Relaxed structures: P-3m1 Rb2PtC2(11-20) on R-3c Al2O3(01-12)

1 cell of Rb2PtC2(11-20) on 2 of Al2O3(01-12), with [0001] along [01-1-1]; the film is strained by +2.5% and −1.5% in the plane and −0.1% along its normal. The learned potential PET-MAD placed the film on the substrate, for up to three pairs of terminations. DFT then relaxed up to 6 Å on each side of the interface, with the rest of the substrate held and the rest of the film rigid, and the same atoms of each slab alone.

The interface (40 Al, 18 C, 60 O, 9 Pt and 18 Rb atoms), relaxed in r2SCAN+rVV10:
145
Lattice="0 5.1145 0 -9.4981 0 0 0 0 53.76" pbc="T T F"
O -6.357 1.017 7.112
O -1.608 1.017 7.112
O -5.515 3.575 7.114
O -0.766 3.575 7.114
Al -4.884 0.123 7.521
Al -0.135 0.123 7.521
Al -6.988 2.68 7.521
Al -2.239 2.68 7.521
O -8.568 1.597 8.027
O -3.819 1.597 8.027
O -8.053 4.154 8.027
O -3.304 4.154 8.027
Al -7.141 0.474 8.802
Al -2.392 0.474 8.802
Al -9.48 3.032 8.803
Al -4.731 3.032 8.803
O -6.388 2.291 9.251
O -1.639 2.291 9.251
O -5.484 4.849 9.252
O -0.735 4.849 9.252
O -7.86 0.562 10.528
O -3.111 0.562 10.528
O -8.762 3.118 10.529
O -4.013 3.118 10.529
Al -7.122 2.348 10.914
Al -2.373 2.348 10.914
Al -4.75 4.905 10.915
Al -0.001 4.905 10.915
O -5.669 1.233 11.622
O -0.92 1.233 11.622
O -6.203 3.791 11.622
O -1.454 3.791 11.622
Al -7.124 0.119 12.33
Al -2.375 0.119 12.33
Al -4.749 2.676 12.33
Al 0 2.676 12.33
O -7.851 1.909 12.685
O -3.102 1.909 12.685
O -8.771 4.466 12.685
O -4.022 4.466 12.685
O -6.396 0.206 14.03
O -1.647 0.206 14.03
O -5.476 2.763 14.03
O -0.727 2.763 14.03
Al -7.124 1.996 14.386
Al -2.375 1.996 14.386
Al -4.749 4.553 14.386
Al 0 4.553 14.386
O -8.578 0.881 15.094
O -3.829 0.881 15.094
O -8.044 3.438 15.094
O -3.295 3.438 15.094
Al -4.749 2.323 15.802
Al 0 2.323 15.802
Al -7.124 4.881 15.802
Al -2.375 4.881 15.802
O -6.396 1.556 16.157
O -1.647 1.556 16.157
O -5.476 4.114 16.157
O -0.727 4.114 16.157
O -8.771 2.411 17.502
O -4.022 2.411 17.502
O -7.851 4.968 17.502
O -3.102 4.968 17.502
Al -7.124 1.643 17.858
Al -2.375 1.643 17.858
Al -4.749 4.201 17.858
Al 0 4.201 17.858
O -5.673 0.529 18.549
O -1.45 3.087 18.547
O -0.914 0.527 18.554
O -6.208 3.085 18.553
Al -9.496 1.973 19.26
Al -4.745 1.962 19.27
Al -7.123 4.53 19.261
Al -2.377 4.519 19.269
O -3.106 1.19 19.643
O -4.014 3.748 19.643
O -7.851 1.207 19.666
O -8.767 3.765 19.666
O -5.451 2.028 20.949
O -0.754 2.039 20.914
O -6.366 4.592 20.917
O -1.669 4.578 20.95
Al -2.411 1.227 21.374
Al -7.068 1.317 21.371
Al -4.71 3.782 21.373
Al -0.043 3.878 21.372
O -3.823 0.134 22.131
O -8.559 0.166 22.148
O -8.053 2.72 22.148
O -3.302 2.686 22.132
Al -0.128 1.658 22.569
Al -6.992 4.213 22.576
Al -2.347 4.162 22.845
Al -4.757 1.604 22.872
O -6.362 0.746 23.095
O -1.553 0.74 23.056
O -5.571 3.287 23.072
O -0.744 3.311 23.104
C -3.723 2.015 25.141
C -3.743 0.758 25.173
Pt -3.673 3.952 25.17
Rb -6.775 2.171 25.401
Rb -0.557 4.947 25.441
Rb -2.101 2.175 27.825
Rb -5.235 5.072 27.939
C -8.368 0.397 28.003
C -8.401 1.658 28.005
Pt -8.381 3.585 28.004
C -3.721 0.441 30.593
C -3.557 1.689 30.595
Rb -6.767 2.165 30.594
Pt -3.641 3.623 30.594
Rb -0.502 5.045 30.593
C -8.47 0.441 33.266
C -8.306 1.689 33.267
Rb -2.018 2.165 33.266
Pt -8.39 3.623 33.266
Rb -5.251 5.045 33.265
C -3.721 0.441 35.938
C -3.557 1.689 35.94
Rb -6.767 2.165 35.938
Pt -3.641 3.623 35.938
Rb -0.502 5.045 35.937
C -8.47 0.441 38.61
C -8.306 1.689 38.612
Rb -2.018 2.165 38.611
Pt -8.39 3.623 38.611
Rb -5.251 5.045 38.609
C -3.721 0.441 41.283
C -3.557 1.689 41.285
Rb -6.767 2.165 41.283
Pt -3.641 3.623 41.283
Rb -0.502 5.045 41.282
Rb -1.966 2.17 43.815
Rb -5.305 5.045 43.81
C -8.401 0.455 44.09
C -8.375 1.713 44.09
Pt -8.39 3.642 44.134
C -3.682 0.417 46.293
C -3.62 1.674 46.291
Pt -3.654 3.605 46.294
Rb -0.793 0.161 46.613
Rb -6.51 1.882 46.605

The strained slab of P-3m1 Rb2PtC2(11-20) alone (18 C, 9 Pt and 18 Rb atoms), relaxed in r2SCAN+rVV10:
45
Lattice="0 5.1145 0 -9.4981 0 0 0 0 34.56" pbc="T T F"
Rb -0.689 0.087 6.592
Rb -6.397 1.922 6.594
C -3.578 0.381 6.813
C -3.508 1.641 6.815
Pt -3.544 3.568 6.826
C -8.29 0.401 9.126
C -8.283 1.666 9.127
Pt -8.286 3.591 9.104
Rb -1.919 2.143 9.347
Rb -5.155 5.014 9.347
C -3.614 0.417 11.935
C -3.45 1.666 11.937
Rb -6.661 2.141 11.935
Pt -3.534 3.6 11.935
Rb -0.395 5.021 11.934
C -8.364 0.417 14.607
C -8.199 1.666 14.609
Rb -1.912 2.141 14.607
Pt -8.283 3.6 14.607
Rb -5.144 5.021 14.606
C -3.614 0.417 17.28
C -3.45 1.666 17.281
Rb -6.661 2.141 17.28
Pt -3.534 3.6 17.28
Rb -0.395 5.021 17.279
C -8.364 0.417 19.952
C -8.199 1.666 19.954
Rb -1.912 2.141 19.952
Pt -8.283 3.6 19.952
Rb -5.144 5.021 19.951
C -3.614 0.417 22.624
C -3.45 1.666 22.626
Rb -6.661 2.141 22.625
Pt -3.534 3.6 22.625
Rb -0.395 5.021 22.623
Rb -1.86 2.146 25.157
Rb -5.198 5.022 25.152
C -8.295 0.431 25.431
C -8.269 1.69 25.432
Pt -8.284 3.619 25.475
C -3.576 0.393 27.634
C -3.514 1.651 27.633
Pt -3.548 3.581 27.636
Rb -6.403 1.859 27.946
Rb -0.687 0.138 27.954
